Relaxed structures from a DFT study of N at the Σ13 (510)[001] symmetric tilt grain boundary in bcc Mo

They can include metastable forms and reference structures, such as a clean host or a free molecule. Learned potentials proposed many of the starting structures, and made any amorphous part.

A slab (Mo126N), relaxed in r2SCAN with the first 18 atoms held:
127
Lattice="4.7262 8.0329 0 -4.7262 8.0329 0 0 0 38.15" pbc="T T F"
Mo -0.001 0.581 16.855
Mo -1.576 8.614 16.855
Mo 1.574 8.614 16.855
Mo -0.001 3.778 17.191
Mo -1.576 11.811 17.191
Mo 1.574 11.811 17.191
Mo -3.152 6.834 18.464
Mo -0.001 6.834 18.464
Mo 3.15 6.834 18.464
Mo -3.152 9.975 18.459
Mo -0.001 9.975 18.459
Mo 3.15 9.975 18.459
Mo -0.001 3.777 19.731
Mo -1.576 11.81 19.731
Mo 1.574 11.81 19.731
Mo -0.001 0.579 20.065
Mo -1.576 8.612 20.065
Mo 1.574 8.612 20.065
Mo -1.631 4.226 6.492
Mo 1.629 4.227 6.494
Mo -0.003 12.551 6.464
N 0 9.052 6.792
Mo -1.475 7.562 7.065
Mo 1.471 7.561 7.064
Mo 0.003 15.293 7.062
Mo -0.001 2.554 7.51
Mo -1.524 10.512 7.469
Mo 1.523 10.512 7.469
Mo -3.13 5.559 8.132
Mo -0.001 5.58 8.098
Mo 3.128 5.56 8.132
Mo -3.144 8.64 8.721
Mo 3.142 8.64 8.72
Mo -0.001 8.628 8.892
Mo -1.572 3.685 9.401
Mo 1.57 3.684 9.401
Mo -0.001 11.729 9.367
Mo -1.584 6.782 10.038
Mo 1.581 6.782 10.038
Mo -0.001 14.822 10.035
Mo -0.001 1.837 10.603
Mo -1.599 9.89 10.623
Mo 1.597 9.89 10.623
Mo -0.001 4.944 11.222
Mo -1.577 12.979 11.232
Mo 1.575 12.979 11.232
Mo -3.153 8.03 11.867
Mo -0.001 8.021 11.891
Mo 3.151 8.03 11.866
Mo -1.574 3.087 12.463
Mo 1.572 3.087 12.463
Mo -0.001 11.13 12.452
Mo -1.578 6.179 13.132
Mo 1.577 6.179 13.132
Mo -0.001 14.212 13.133
Mo -0.001 1.225 13.717
Mo -1.577 9.259 13.721
Mo 1.575 9.259 13.721
Mo -0.001 4.35 14.278
Mo -1.575 12.383 14.286
Mo 1.573 12.383 14.286
Mo -3.151 7.412 15.005
Mo -0.001 7.413 15.016
Mo 3.15 7.412 15.005
Mo -3.152 10.496 15.479
Mo -0.001 10.5 15.472
Mo 3.15 10.496 15.479
Mo -1.577 5.631 16.265
Mo 1.575 5.631 16.265
Mo -0.001 13.666 16.27
Mo -1.576 5.631 20.656
Mo 1.574 5.631 20.656
Mo -0.001 13.663 20.658
Mo -3.152 10.499 21.438
Mo -0.001 10.499 21.437
Mo 3.15 10.499 21.438
Mo -3.152 7.411 21.91
Mo -0.001 7.411 21.909
Mo 3.15 7.411 21.91
Mo -0.001 4.349 22.64
Mo -1.576 12.382 22.64
Mo 1.574 12.382 22.64
Mo -0.001 1.228 23.199
Mo -1.576 9.261 23.199
Mo 1.575 9.261 23.199
Mo -1.576 6.185 23.797
Mo 1.575 6.185 23.797
Mo -0.001 14.218 23.797
Mo -1.576 3.099 24.465
Mo 1.574 3.099 24.465
Mo -0.001 11.132 24.465
Mo -3.152 8.031 25.034
Mo -0.001 8.031 25.034
Mo 3.15 8.031 25.034
Mo -0.001 4.95 25.68
Mo -1.576 12.983 25.68
Mo 1.574 12.983 25.68
Mo -0.001 1.857 26.3
Mo -1.576 9.89 26.3
Mo 1.574 9.89 26.3
Mo -1.576 6.8 26.915
Mo 1.574 6.8 26.915
Mo -0.001 14.833 26.915
Mo -1.576 3.704 27.545
Mo 1.574 3.704 27.545
Mo -0.001 11.736 27.545
Mo -3.152 8.653 28.105
Mo -0.001 8.653 28.105
Mo 3.15 8.653 28.105
Mo -3.152 5.548 28.745
Mo -0.001 5.548 28.745
Mo 3.15 5.548 28.745
Mo -0.001 2.458 29.432
Mo -1.576 10.491 29.432
Mo 1.574 10.491 29.432
Mo -1.576 7.436 30.032
Mo 1.574 7.436 30.032
Mo -0.001 15.469 30.032
Mo -1.576 4.392 30.626
Mo 1.574 4.392 30.626
Mo -0.001 12.425 30.626
Mo -0.001 9.25 31.053
Mo -3.151 9.251 31.053
Mo 3.149 9.251 31.053
Mo -3.152 6.087 31.65
Mo -0.001 6.087 31.65
Mo 3.15 6.086 31.65

A slab (Mo126N), relaxed in r2SCAN with the first 18 atoms held:
127
Lattice="4.7262 8.0329 0 -4.7262 8.0329 0 0 0 38.15" pbc="T T F"
Mo -0.001 0.581 16.855
Mo -1.576 8.614 16.855
Mo 1.574 8.614 16.855
Mo -0.001 3.778 17.191
Mo -1.576 11.811 17.191
Mo 1.574 11.811 17.191
Mo -3.152 6.834 18.464
Mo -0.001 6.834 18.464
Mo 3.15 6.834 18.464
Mo -3.152 9.975 18.459
Mo -0.001 9.975 18.459
Mo 3.15 9.975 18.459
Mo -0.001 3.777 19.731
Mo -1.576 11.81 19.731
Mo 1.574 11.81 19.731
Mo -0.001 0.579 20.065
Mo -1.576 8.612 20.065
Mo 1.574 8.612 20.065
Mo -1.577 4.215 6.504
Mo 1.574 4.217 6.505
Mo -0.002 12.248 6.504
Mo -1.575 7.395 7.107
Mo 1.574 7.389 7.107
Mo -0.003 15.427 7.107
Mo -0.002 2.524 7.527
Mo -1.577 10.557 7.527
Mo 1.574 10.557 7.526
Mo -3.152 5.575 8.117
Mo -0.002 5.575 8.118
Mo 3.149 5.575 8.118
Mo -3.152 8.63 8.733
Mo -0.002 8.63 8.733
Mo 3.149 8.63 8.733
Mo -1.577 3.687 9.406
Mo 1.574 3.688 9.406
Mo -0.001 11.72 9.406
Mo -1.577 6.791 10.053
Mo 1.574 6.792 10.054
Mo -0.001 14.824 10.053
Mo -0.002 1.837 10.615
Mo -1.577 9.87 10.615
Mo 1.574 9.87 10.616
Mo -0.001 4.944 11.225
Mo -1.577 12.977 11.225
Mo 1.574 12.977 11.225
Mo -3.152 8.026 11.87
Mo -0.001 8.026 11.87
Mo 3.149 8.026 11.87
Mo -1.577 3.085 12.463
Mo 1.574 3.085 12.463
Mo -0.001 11.118 12.463
Mo -1.577 6.178 13.14
Mo 1.574 6.178 13.14
Mo -0.001 14.211 13.14
Mo -0.001 1.226 13.718
Mo -1.577 9.259 13.718
Mo 1.574 9.259 13.718
Mo -0.001 4.348 14.279
Mo -1.577 12.381 14.279
Mo 1.574 12.381 14.279
Mo -3.152 7.411 15.007
Mo -0.001 7.411 15.007
Mo 3.15 7.411 15.007
Mo -3.152 10.494 15.478
Mo -0.001 10.494 15.478
Mo 3.15 10.494 15.478
Mo -1.577 5.631 16.269
Mo 1.574 5.631 16.269
Mo -0.001 13.664 16.268
Mo -1.576 5.629 20.657
Mo 1.575 5.629 20.657
Mo -0.001 13.661 20.654
Mo -3.152 10.495 21.436
Mo -0.001 10.495 21.441
Mo 3.15 10.495 21.436
Mo -3.151 7.407 21.909
Mo -0.001 7.407 21.911
Mo 3.149 7.407 21.909
Mo -0.001 4.345 22.642
Mo -1.577 12.377 22.64
Mo 1.575 12.377 22.64
Mo -0.001 1.222 23.2
Mo -1.577 9.254 23.196
Mo 1.575 9.254 23.196
Mo -1.577 6.178 23.797
Mo 1.575 6.178 23.797
Mo -0.001 14.21 23.789
Mo -1.576 3.088 24.461
Mo 1.574 3.088 24.461
Mo -0.001 11.123 24.471
Mo -3.151 8.022 25.036
Mo -0.001 8.02 25.039
Mo 3.149 8.021 25.036
Mo -0.001 4.936 25.688
Mo -1.579 12.972 25.684
Mo 1.578 12.972 25.684
Mo -0.001 1.842 26.304
Mo -1.573 9.88 26.297
Mo 1.571 9.88 26.297
Mo -1.57 6.791 26.923
Mo 1.568 6.791 26.923
Mo -0.001 14.811 26.892
Mo -1.576 3.692 27.541
Mo 1.574 3.692 27.541
Mo -0.001 11.723 27.547
Mo -0.001 8.645 28.119
Mo -3.135 8.652 28.111
Mo 3.133 8.652 28.111
Mo -3.119 5.516 28.757
Mo -0.001 5.523 28.762
Mo 3.118 5.516 28.757
Mo -0.001 2.452 29.441
Mo -1.57 10.479 29.444
Mo 1.568 10.479 29.444
Mo -0.001 15.423 29.876
Mo -1.561 7.413 30.052
Mo 1.56 7.413 30.052
Mo -1.573 4.345 30.638
Mo 1.571 4.345 30.638
Mo -0.001 12.431 30.601
Mo -3.268 9.116 31.137
Mo 3.266 9.116 31.136
Mo -0.001 9.367 31.064
Mo -0.001 6.03 31.667
Mo -3.221 6.248 31.675
Mo 3.219 6.248 31.675
N -0.001 15.827 31.999

A slab (Mo126N), relaxed in r2SCAN with the first 18 atoms held:
127
Lattice="4.7262 8.0329 0 -4.7262 8.0329 0 0 0 38.15" pbc="T T F"
Mo -0.001 0.581 16.855
Mo -1.576 8.614 16.855
Mo 1.574 8.614 16.855
Mo -0.001 3.778 17.191
Mo -1.576 11.811 17.191
Mo 1.574 11.811 17.191
Mo -3.152 6.834 18.464
Mo -0.001 6.834 18.464
Mo 3.15 6.834 18.464
Mo -3.152 9.975 18.459
Mo -0.001 9.975 18.459
Mo 3.15 9.975 18.459
Mo -0.001 3.777 19.731
Mo -1.576 11.81 19.731
Mo 1.574 11.81 19.731
Mo -0.001 0.579 20.065
Mo -1.576 8.612 20.065
Mo 1.574 8.612 20.065
Mo -1.576 4.216 6.505
Mo 1.575 4.219 6.505
Mo -0.001 12.25 6.505
Mo -1.575 7.396 7.108
Mo 1.575 7.391 7.107
Mo -0.003 15.428 7.108
Mo -0.001 2.526 7.527
Mo -1.576 10.559 7.527
Mo 1.575 10.559 7.526
Mo -3.152 5.577 8.118
Mo -0.001 5.577 8.118
Mo 3.15 5.577 8.118
Mo -3.152 8.631 8.733
Mo -0.001 8.632 8.733
Mo 3.15 8.632 8.733
Mo -1.577 3.689 9.406
Mo 1.574 3.689 9.406
Mo -0.001 11.722 9.406
Mo -1.576 6.793 10.054
Mo 1.574 6.793 10.054
Mo -0.001 14.826 10.054
Mo -0.001 1.838 10.616
Mo -1.576 9.871 10.616
Mo 1.574 9.871 10.616
Mo -0.001 4.946 11.225
Mo -1.576 12.978 11.225
Mo 1.574 12.979 11.225
Mo -3.152 8.027 11.87
Mo -0.001 8.027 11.87
Mo 3.15 8.027 11.87
Mo -1.576 3.086 12.464
Mo 1.574 3.086 12.464
Mo -0.001 11.119 12.464
Mo -1.576 6.179 13.14
Mo 1.574 6.179 13.14
Mo -0.001 14.212 13.14
Mo -0.001 1.226 13.718
Mo -1.576 9.259 13.718
Mo 1.574 9.259 13.718
Mo -0.001 4.348 14.279
Mo -1.577 12.381 14.279
Mo 1.574 12.381 14.28
Mo -3.152 7.411 15.007
Mo -0.001 7.411 15.007
Mo 3.15 7.411 15.007
Mo -3.152 10.495 15.478
Mo -0.001 10.494 15.478
Mo 3.15 10.494 15.478
Mo -1.576 5.631 16.269
Mo 1.575 5.632 16.269
Mo -0.001 13.664 16.268
Mo -1.576 5.63 20.655
Mo 1.574 5.629 20.659
Mo -0.001 13.663 20.655
Mo -3.152 10.498 21.437
Mo -0.002 10.496 21.439
Mo 3.151 10.497 21.438
Mo -3.152 7.411 21.912
Mo -0.001 7.409 21.91
Mo 3.149 7.409 21.91
Mo -0.001 4.348 22.642
Mo -1.577 12.381 22.642
Mo 1.574 12.381 22.64
Mo -0.002 1.226 23.195
Mo -1.576 9.259 23.195
Mo 1.574 9.259 23.201
Mo -1.575 6.181 23.793
Mo 1.574 6.182 23.797
Mo -0.002 14.214 23.793
Mo -1.576 3.095 24.464
Mo 1.574 3.097 24.462
Mo -0.002 11.128 24.464
Mo -3.152 8.028 25.041
Mo -0.001 8.025 25.034
Mo 3.149 8.025 25.034
Mo -0.001 4.949 25.688
Mo -1.577 12.982 25.688
Mo 1.574 12.98 25.684
Mo -0.002 1.859 26.298
Mo -1.575 9.892 26.298
Mo 1.574 9.889 26.299
Mo -1.576 6.794 26.904
Mo 1.574 6.795 26.921
Mo -0.002 14.827 26.904
Mo -1.581 3.702 27.545
Mo 1.574 3.705 27.549
Mo 0.003 11.735 27.545
Mo -3.152 8.639 28.116
Mo -0.004 8.652 28.095
Mo 3.152 8.652 28.095
Mo -3.152 5.543 28.75
Mo -0.006 5.547 28.781
Mo 3.154 5.547 28.781
Mo -0.015 2.458 29.432
Mo -1.563 10.491 29.432
Mo 1.574 10.487 29.424
Mo 1.574 7.433 30.015
Mo -1.594 7.454 30.017
Mo 0.016 15.487 30.017
Mo 1.574 4.278 30.615
Mo -1.578 4.421 30.609
Mo 0 12.454 30.61
Mo -3.152 9.272 31.05
Mo -0.016 9.2 31.054
Mo 3.164 9.2 31.054
Mo -3.152 6.105 31.657
Mo 0.041 6.157 31.747
Mo 3.107 6.157 31.747
N 1.574 5.247 32.484
